Relaxed structures from a DFT study of the etch step (*O)3Si(OH) + SF4(g) → (*O)3SiF + SF3(OH)(g) (SF4 replacing OH) on amorphous SiO2 with 4.1 OH per nm²

They can include metastable forms and reference structures, such as a clean host or a free molecule. Learned potentials proposed many of the starting structures, and made any amorphous part.

A slab (4 F, 12 H, 60 O, 1 S and 29 Si atoms), relaxed in r2SCAN+rVV10 with the first 34 atoms held:
106
Lattice="12.0481 0 0 -0.1842 12.0409 0 0 0 27.5" pbc="T T F"
H 6.495 8.504 6
H 1.397 2.37 6.221
H 5.891 4.253 6.189
H 11.44 11.547 6.235
O 0.269 11.591 6.618
O 0.771 2.226 6.933
O 8.161 3.645 7.092
H 10.633 4.226 7.212
Si 6.606 3.958 7.436
Si 6.571 8.685 7.449
Si 0.771 0.764 7.654
O 7.192 10.182 7.743
H 2.94 4.14 7.884
Si 9.444 3.98 8.027
O 5.941 2.668 8.148
O 7.549 7.546 8.092
O 5.076 8.57 8.086
O 2.237 0.405 8.21
O 6.488 5.182 8.481
O 9.145 0.083 8.704
O 11.695 0.874 8.784
O 9.067 5.368 8.81
O 3.884 10.753 8.875
O 9.703 2.679 8.951
Si 7.654 6.183 8.968
Si 7.948 10.878 9
Si 3.326 0.06 9.347
Si 10.2 1.178 9.301
Si 4.285 9.267 9.312
O 8.806 9.659 9.647
O 2.968 8.441 9.835
O 6.863 11.426 10.101
O 5.329 9.28 10.562
O 2.308 11.819 10.685
Si 3.013 4.296 9.331
O 3.009 5.892 9.461
O 4.471 1.165 9.66
Si 5.364 2.515 9.668
O 4.384 3.748 9.987
O 1.807 3.595 10.16
O 7.318 6.419 10.535
Si 2.851 7.021 10.574
O 6.53 2.623 10.805
O 10.348 1.091 10.902
Si 9.2 9.47 11.214
O 1.409 6.786 11.285
O 10.689 9.987 11.495
O 11.73 3.271 11.555
O 4.136 7.029 11.577
Si 1.298 3.309 11.674
O 9 7.958 11.714
Si 7.11 11.488 11.704
O 9.045 3.179 11.772
Si 10.453 2.356 11.918
Si 4.961 8.402 11.911
O 7.96 0.862 12.044
Si 7.612 2.437 12.001
Si 7.654 7.082 11.964
Si 2.013 0.281 12.143
O 8.185 10.362 12.102
O 1.951 1.915 12.22
O 0.338 11.78 12.371
O 6.408 7.999 12.491
O 1.689 4.571 12.652
O 5.869 11.317 12.728
Si 1.18 6.122 12.752
O 3.969 9.258 12.85
Si 11.432 10.568 12.807
O 7.935 6.043 13.164
O 2.771 11.625 13.267
O 10.715 1.817 13.406
O 11.717 6.144 13.36
O 0.239 9.309 13.355
O 7.132 2.768 13.514
O 1.969 7.17 13.724
O 10.367 11.212 13.869
Si 3.374 10.279 13.958
Si 1.179 8.458 14.37
Si 5.96 11.272 14.379
Si 10.319 0.676 14.484
H 8.025 10.402 14.506
Si 8.244 6.445 14.722
O 9.7 7.184 14.739
O 8.764 0.965 14.837
Si 11.198 6.621 14.845
O 6.239 0.728 14.947
Si 7.391 1.85 14.85
O 2.289 9.501 14.885
O 7.14 10.261 14.865
O 4.579 10.677 14.939
H 7.023 8.305 15.151
O 7.112 7.367 15.378
O 0.155 7.769 15.428
O 8.371 5.082 15.608
O 11.252 0.757 15.792
H 9.273 4.911 15.935
O 11.091 5.354 15.862
H 7.55 3.729 15.999
O 7.305 2.785 16.158
H 11.852 4.879 16.198
H 11.107 1.523 16.364
F 10.234 2.878 17.252
S 8.893 2.185 18.191
F 8.486 3.661 18.46
F 7.687 1.702 19.177
F 9.916 2.015 19.361

A slab (4 F, 12 H, 60 O, 1 S and 29 Si atoms), relaxed in r2SCAN+rVV10 with the first 34 atoms held:
106
Lattice="12.0481 0 0 -0.1842 12.0409 0 0 0 27.5" pbc="T T F"
H 6.495 8.504 6
H 1.397 2.37 6.221
H 5.891 4.253 6.189
H 11.44 11.547 6.235
O 0.269 11.591 6.618
O 0.771 2.226 6.933
O 8.161 3.645 7.092
H 10.633 4.226 7.212
Si 6.606 3.958 7.436
Si 6.571 8.685 7.449
Si 0.771 0.764 7.654
O 7.192 10.182 7.743
H 2.94 4.14 7.884
Si 9.444 3.98 8.027
O 5.941 2.668 8.148
O 7.549 7.546 8.092
O 5.076 8.57 8.086
O 2.237 0.405 8.21
O 6.488 5.182 8.481
O 9.145 0.083 8.704
O 11.695 0.874 8.784
O 9.067 5.368 8.81
O 3.884 10.753 8.875
O 9.703 2.679 8.951
Si 7.654 6.183 8.968
Si 7.948 10.878 9
Si 3.326 0.06 9.347
Si 10.2 1.178 9.301
Si 4.285 9.267 9.312
O 8.806 9.659 9.647
O 2.968 8.441 9.835
O 6.863 11.426 10.101
O 5.329 9.28 10.562
O 2.308 11.819 10.685
Si 3.014 4.296 9.331
O 3.012 5.892 9.459
O 4.471 1.164 9.66
Si 5.365 2.515 9.667
O 4.384 3.747 9.988
O 1.807 3.597 10.16
O 7.32 6.419 10.536
Si 2.852 7.02 10.572
O 6.532 2.626 10.802
O 10.348 1.091 10.902
Si 9.2 9.472 11.214
O 1.409 6.784 11.28
O 10.688 9.989 11.496
O 11.731 3.27 11.556
O 4.136 7.029 11.576
Si 1.298 3.309 11.673
O 9.001 7.959 11.714
Si 7.109 11.489 11.705
O 9.046 3.178 11.777
Si 10.454 2.354 11.921
Si 4.961 8.402 11.911
O 7.959 0.863 12.04
Si 7.611 2.437 12
Si 7.654 7.083 11.964
Si 2.014 0.281 12.143
O 8.184 10.363 12.102
O 1.953 1.915 12.219
O 0.339 11.78 12.371
O 6.408 7.999 12.491
O 1.689 4.57 12.653
Si 1.18 6.121 12.748
O 5.869 11.318 12.73
O 3.969 9.258 12.849
Si 11.431 10.57 12.809
O 7.937 6.048 13.168
O 2.772 11.624 13.268
O 10.72 1.816 13.409
O 11.716 6.142 13.354
O 0.236 9.31 13.356
O 7.123 2.768 13.51
O 1.967 7.171 13.72
O 10.369 11.216 13.87
Si 3.373 10.278 13.958
Si 1.177 8.457 14.369
Si 5.958 11.274 14.381
Si 10.314 0.679 14.488
H 8.027 10.416 14.523
Si 8.24 6.458 14.725
O 9.701 7.189 14.745
O 8.754 0.964 14.819
Si 7.385 1.85 14.847
Si 11.196 6.617 14.839
O 6.232 0.73 14.95
O 2.288 9.499 14.884
O 7.139 10.264 14.868
O 4.578 10.675 14.94
H 7.025 8.323 15.152
O 7.11 7.384 15.376
O 0.154 7.762 15.425
O 8.362 5.1 15.622
O 11.232 0.763 15.804
H 9.276 4.907 15.901
O 11.085 5.344 15.851
H 7.537 3.739 15.976
O 7.302 2.796 16.148
H 11.827 4.777 16.067
H 11.012 1.459 16.438
F 10.181 2.873 17.294
F 8.782 1.187 17.898
S 8.768 2.676 18.345
F 7.54 2.327 19.36
F 9.778 2.566 19.534

A slab (4 F, 12 H, 60 O, 1 S and 29 Si atoms), relaxed in r2SCAN+rVV10 with the first 34 atoms held:
106
Lattice="12.0481 0 0 -0.1842 12.0409 0 0 0 27.5" pbc="T T F"
H 6.495 8.504 6
H 1.397 2.37 6.221
H 5.891 4.253 6.189
H 11.44 11.547 6.235
O 0.269 11.591 6.618
O 0.771 2.226 6.933
O 8.161 3.645 7.092
H 10.633 4.226 7.212
Si 6.606 3.958 7.436
Si 6.571 8.685 7.449
Si 0.771 0.764 7.654
O 7.192 10.182 7.743
H 2.94 4.14 7.884
Si 9.444 3.98 8.027
O 5.941 2.668 8.148
O 7.549 7.546 8.092
O 5.076 8.57 8.086
O 2.237 0.405 8.21
O 6.488 5.182 8.481
O 9.145 0.083 8.704
O 11.695 0.874 8.784
O 9.067 5.368 8.81
O 3.884 10.753 8.875
O 9.703 2.679 8.951
Si 7.654 6.183 8.968
Si 7.948 10.878 9
Si 3.326 0.06 9.347
Si 10.2 1.178 9.301
Si 4.285 9.267 9.312
O 8.806 9.659 9.647
O 2.968 8.441 9.835
O 6.863 11.426 10.101
O 5.329 9.28 10.562
O 2.308 11.819 10.685
Si 3.013 4.296 9.331
O 3.011 5.892 9.459
O 4.471 1.165 9.66
Si 5.364 2.516 9.667
O 4.383 3.747 9.987
O 1.806 3.596 10.159
O 7.32 6.418 10.536
Si 2.852 7.02 10.572
O 6.532 2.627 10.801
O 10.348 1.091 10.902
Si 9.2 9.472 11.214
O 1.409 6.784 11.281
O 10.688 9.99 11.497
O 11.73 3.269 11.556
O 4.136 7.028 11.576
Si 1.298 3.308 11.673
O 9 7.959 11.714
Si 7.109 11.488 11.705
O 9.046 3.178 11.778
Si 10.454 2.354 11.921
Si 4.961 8.402 11.911
O 7.958 0.863 12.04
Si 7.611 2.437 12
Si 7.654 7.083 11.964
Si 2.014 0.28 12.143
O 8.184 10.363 12.102
O 1.953 1.914 12.219
O 0.339 11.779 12.372
O 6.407 7.998 12.491
O 1.689 4.57 12.652
Si 1.18 6.121 12.748
O 5.869 11.317 12.729
O 3.967 9.257 12.849
Si 11.431 10.57 12.81
O 7.937 6.047 13.168
O 2.772 11.624 13.268
O 10.721 1.816 13.409
O 11.716 6.142 13.354
O 0.234 9.308 13.358
O 7.121 2.768 13.509
O 1.967 7.17 13.721
O 10.37 11.217 13.873
Si 3.373 10.277 13.958
Si 1.177 8.456 14.369
Si 5.957 11.272 14.381
Si 10.312 0.68 14.489
H 8.027 10.418 14.528
Si 8.241 6.454 14.725
O 9.702 7.185 14.746
O 8.751 0.964 14.814
Si 7.382 1.849 14.845
Si 11.197 6.615 14.84
O 6.229 0.729 14.948
O 2.287 9.499 14.884
O 7.139 10.264 14.87
O 4.578 10.672 14.94
H 7.024 8.318 15.153
O 7.111 7.38 15.379
O 0.155 7.76 15.427
O 8.363 5.095 15.62
O 11.226 0.769 15.808
H 9.275 4.903 15.904
O 11.088 5.341 15.851
H 7.537 3.735 15.978
O 7.299 2.793 16.149
H 11.839 4.795 16.089
H 11.001 1.463 16.442
F 10.163 2.863 17.318
F 8.771 1.152 17.864
S 8.744 2.629 18.35
F 7.508 2.244 19.344
F 9.743 2.492 19.546

A slab (4 F, 12 H, 60 O, 1 S and 29 Si atoms), relaxed in r2SCAN+rVV10 with the first 34 atoms held:
106
Lattice="12.0481 0 0 -0.1842 12.0409 0 0 0 27.5" pbc="T T F"
H 6.495 8.504 6
H 1.397 2.37 6.221
H 5.891 4.253 6.189
H 11.44 11.547 6.235
O 0.269 11.591 6.618
O 0.771 2.226 6.933
O 8.161 3.645 7.092
H 10.633 4.226 7.212
Si 6.606 3.958 7.436
Si 6.571 8.685 7.449
Si 0.771 0.764 7.654
O 7.192 10.182 7.743
H 2.94 4.14 7.884
Si 9.444 3.98 8.027
O 5.941 2.668 8.148
O 7.549 7.546 8.092
O 5.076 8.57 8.086
O 2.237 0.405 8.21
O 6.488 5.182 8.481
O 9.145 0.083 8.704
O 11.695 0.874 8.784
O 9.067 5.368 8.81
O 3.884 10.753 8.875
O 9.703 2.679 8.951
Si 7.654 6.183 8.968
Si 7.948 10.878 9
Si 3.326 0.06 9.347
Si 10.2 1.178 9.301
Si 4.285 9.267 9.312
O 8.806 9.659 9.647
O 2.968 8.441 9.835
O 6.863 11.426 10.101
O 5.329 9.28 10.562
O 2.308 11.819 10.685
Si 3.014 4.296 9.33
O 3.014 5.892 9.457
O 4.471 1.164 9.66
Si 5.364 2.515 9.667
O 4.384 3.747 9.988
O 1.807 3.597 10.159
O 7.32 6.419 10.536
Si 2.852 7.019 10.57
O 6.531 2.624 10.802
O 10.346 1.091 10.902
Si 9.199 9.472 11.215
O 1.409 6.782 11.277
O 10.685 9.993 11.5
O 11.729 3.271 11.552
O 4.135 7.028 11.575
Si 1.297 3.308 11.672
O 9.001 7.959 11.714
Si 7.107 11.488 11.705
O 9.044 3.178 11.777
Si 10.453 2.355 11.919
Si 4.96 8.401 11.911
O 7.957 0.862 12.043
Si 7.609 2.437 12.001
Si 7.655 7.083 11.965
Si 2.013 0.28 12.144
O 8.182 10.362 12.102
O 1.95 1.914 12.218
O 0.34 11.777 12.374
O 6.407 7.997 12.491
O 1.688 4.569 12.651
Si 1.179 6.121 12.745
O 5.866 11.315 12.728
O 3.966 9.256 12.847
Si 11.427 10.572 12.814
O 7.938 6.048 13.168
O 2.772 11.623 13.268
O 10.723 1.819 13.407
O 11.715 6.14 13.35
O 0.224 9.309 13.366
O 7.117 2.77 13.509
O 1.964 7.173 13.715
O 10.365 11.223 13.873
Si 3.372 10.276 13.957
Si 1.173 8.454 14.37
Si 5.956 11.269 14.379
Si 10.309 0.687 14.489
H 8.025 10.408 14.512
Si 8.241 6.451 14.727
O 8.751 0.977 14.818
Si 7.375 1.852 14.847
Si 11.199 6.607 14.84
O 9.704 7.178 14.753
O 6.229 0.725 14.946
O 2.284 9.498 14.882
O 7.139 10.261 14.865
O 4.577 10.669 14.939
H 7.025 8.318 15.151
O 7.113 7.379 15.379
O 0.157 7.752 15.428
O 8.356 5.09 15.621
O 11.224 0.781 15.807
O 11.096 5.327 15.843
H 9.267 4.89 15.904
H 7.518 3.733 15.99
H 11.844 4.761 16.042
O 7.274 2.791 16.152
H 10.982 1.468 16.443
F 10.103 2.85 17.335
F 8.73 1.117 17.85
S 8.703 2.581 18.377
F 7.483 2.16 19.378
F 9.719 2.417 19.555

A slab (1 F, 11 H, 59 O and 29 Si atoms), relaxed in r2SCAN+rVV10 with the first 34 atoms held:
100
Lattice="12.0481 0 0 -0.1842 12.0409 0 0 0 27.5" pbc="T T F"
H 6.495 8.504 6
H 1.397 2.37 6.221
H 5.891 4.253 6.189
H 11.44 11.547 6.235
O 0.269 11.591 6.618
O 0.771 2.226 6.933
O 8.161 3.645 7.092
H 10.633 4.226 7.212
Si 6.606 3.958 7.436
Si 6.571 8.685 7.449
Si 0.771 0.764 7.654
O 7.192 10.182 7.743
H 2.94 4.14 7.884
Si 9.444 3.98 8.027
O 5.941 2.668 8.148
O 7.549 7.546 8.092
O 5.076 8.57 8.086
O 2.237 0.405 8.21
O 6.488 5.182 8.481
O 9.145 0.083 8.704
O 11.695 0.874 8.784
O 9.067 5.368 8.81
O 3.884 10.753 8.875
O 9.703 2.679 8.951
Si 7.654 6.183 8.968
Si 7.948 10.878 9
Si 3.326 0.06 9.347
Si 10.2 1.178 9.301
Si 4.285 9.267 9.312
O 8.806 9.659 9.647
O 2.968 8.441 9.835
O 6.863 11.426 10.101
O 5.329 9.28 10.562
O 2.308 11.819 10.685
Si 3.018 4.296 9.328
O 3.02 5.892 9.448
O 4.472 1.164 9.66
Si 5.365 2.515 9.67
O 4.388 3.749 9.988
O 1.812 3.592 10.153
O 7.322 6.431 10.531
Si 2.854 7.016 10.566
O 6.522 2.616 10.824
O 10.33 1.09 10.904
Si 9.2 9.471 11.213
O 1.41 6.771 11.263
O 11.731 3.263 11.534
O 10.68 10.011 11.492
O 4.141 7.02 11.566
Si 1.3 3.305 11.665
O 9.006 7.964 11.72
Si 7.097 11.479 11.702
O 9.034 3.171 11.78
Si 10.45 2.362 11.911
Si 4.963 8.393 11.909
Si 7.603 2.434 12.021
Si 7.662 7.078 11.969
Si 2.008 0.278 12.143
O 7.931 0.853 12.086
O 8.182 10.363 12.105
O 1.955 1.912 12.218
O 0.324 11.798 12.369
O 6.411 7.996 12.49
O 1.687 4.564 12.644
Si 1.163 6.114 12.732
O 5.844 11.272 12.701
O 3.956 9.238 12.846
Si 11.422 10.583 12.807
O 7.952 6.024 13.14
O 11.7 6.126 13.321
O 0.226 9.326 13.349
O 2.754 11.604 13.268
O 10.724 1.835 13.403
O 7.14 2.761 13.55
O 1.944 7.168 13.704
O 10.355 11.231 13.875
Si 3.349 10.25 13.955
H 7.965 10.267 14.315
Si 5.944 11.212 14.348
Si 1.139 8.439 14.363
Si 10.344 0.707 14.484
Si 8.225 6.33 14.736
Si 7.398 1.791 14.837
O 9.702 7.01 14.827
O 7.141 10.216 14.817
O 6.253 0.672 14.9
O 8.803 0.996 14.899
Si 11.221 6.504 14.861
O 2.26 9.479 14.882
O 4.561 10.651 14.933
H 7.047 8.238 15.156
O 7.107 7.297 15.371
O 0.104 7.753 15.397
O 8.305 4.945 15.538
O 11.346 0.933 15.729
H -0.034 4.548 15.679
O 11.359 5.229 15.836
H 7.535 4.543 15.94
F 7.208 2.647 16.146
H 11.329 0.332 16.475

A slab (1 F, 11 H, 59 O and 29 Si atoms), relaxed in r2SCAN+rVV10 with the first 34 atoms held:
100
Lattice="12.0481 0 0 -0.1842 12.0409 0 0 0 27.5" pbc="T T F"
H 6.495 8.504 6
H 1.397 2.37 6.221
H 5.891 4.253 6.189
H 11.44 11.547 6.236
O 0.269 11.59 6.618
O 0.771 2.226 6.933
O 8.161 3.645 7.092
H 10.634 4.226 7.212
Si 6.606 3.958 7.436
Si 6.571 8.685 7.449
Si 0.771 0.764 7.654
O 7.192 10.182 7.744
H 2.94 4.14 7.884
Si 9.444 3.98 8.027
O 5.941 2.668 8.148
O 7.549 7.546 8.092
O 5.076 8.57 8.086
O 2.237 0.405 8.21
O 6.488 5.182 8.481
O 9.145 0.083 8.704
O 11.695 0.874 8.784
O 9.067 5.368 8.81
O 3.884 10.753 8.875
O 9.703 2.679 8.951
Si 7.654 6.183 8.968
Si 7.948 10.878 9
Si 3.326 0.06 9.346
Si 10.2 1.178 9.301
Si 4.285 9.267 9.312
O 8.806 9.659 9.647
O 2.968 8.441 9.835
O 6.863 11.426 10.101
O 5.329 9.28 10.562
O 2.308 11.819 10.685
Si 3.014 4.294 9.33
O 3.004 5.89 9.46
O 4.471 1.165 9.661
Si 5.366 2.516 9.673
O 4.386 3.75 9.987
O 1.808 3.586 10.154
O 7.307 6.442 10.522
Si 2.851 7.02 10.574
O 6.52 2.619 10.828
O 10.337 1.094 10.904
Si 9.201 9.471 11.212
O 1.41 6.785 11.287
O 11.727 3.273 11.542
O 10.686 9.998 11.49
O 4.14 7.024 11.571
Si 1.296 3.306 11.668
O 9.002 7.961 11.716
Si 7.103 11.48 11.704
O 9.033 3.169 11.794
Si 10.45 2.362 11.917
Si 4.964 8.397 11.911
Si 7.598 2.432 12.032
Si 7.656 7.082 11.956
Si 2.011 0.279 12.142
O 7.939 0.854 12.072
O 8.189 10.364 12.104
O 1.948 1.912 12.219
O 0.334 11.783 12.371
O 6.41 7.993 12.499
O 1.694 4.564 12.644
O 5.858 11.273 12.714
Si 1.178 6.112 12.751
O 3.958 9.244 12.847
Si 11.43 10.57 12.804
O 7.953 5.998 13.097
O 0.235 9.309 13.345
O 2.765 11.615 13.268
O 10.741 1.822 13.401
O 11.72 6.121 13.364
O 7.128 2.748 13.556
O 1.962 7.163 13.728
O 10.369 11.213 13.879
Si 3.363 10.265 13.955
Si 1.162 8.447 14.364
H 7.981 10.265 14.374
Si 5.96 11.218 14.364
Si 10.347 0.694 14.477
Si 8.276 6.254 14.679
O 9.695 7.068 14.786
O 7.139 10.205 14.842
O 6.262 0.676 14.919
O 8.804 0.982 14.87
Si 7.405 1.804 14.859
Si 11.212 6.56 14.87
O 2.27 9.496 14.882
O 4.57 10.656 14.937
H 7.044 8.064 15.233
O 8.432 4.786 15.316
O 7.129 7.118 15.408
O 0.129 7.771 15.417
O 11.332 0.916 15.74
O 11.24 5.306 15.902
H 9.026 4.684 16.064
H 0.022 4.882 16.125
F 7.275 2.612 16.192
H 11.375 0.248 16.424

A molecule (3 F, 1 H, 1 O and 1 S atoms), relaxed in r2SCAN+rVV10:
6
pbc="F F F"
O 1.205 -0.509 -0.392
H 1.954 -0.216 0.14
S -0.136 0.251 0.281
F -1.611 0.916 0.805
F -0.856 -1.141 0.327
F -0.555 0.699 -1.161

A molecule (3 F, 1 H, 1 O and 1 S atoms), relaxed in r2SCAN+rVV10:
6
pbc="F F F"
O 0.85 0.602 0.366
H 0.328 1.385 0.606
S -0.086 -0.282 -0.557
F 1.117 -1.411 -0.565
F -1.329 0.904 -0.302
F -0.879 -1.197 0.451
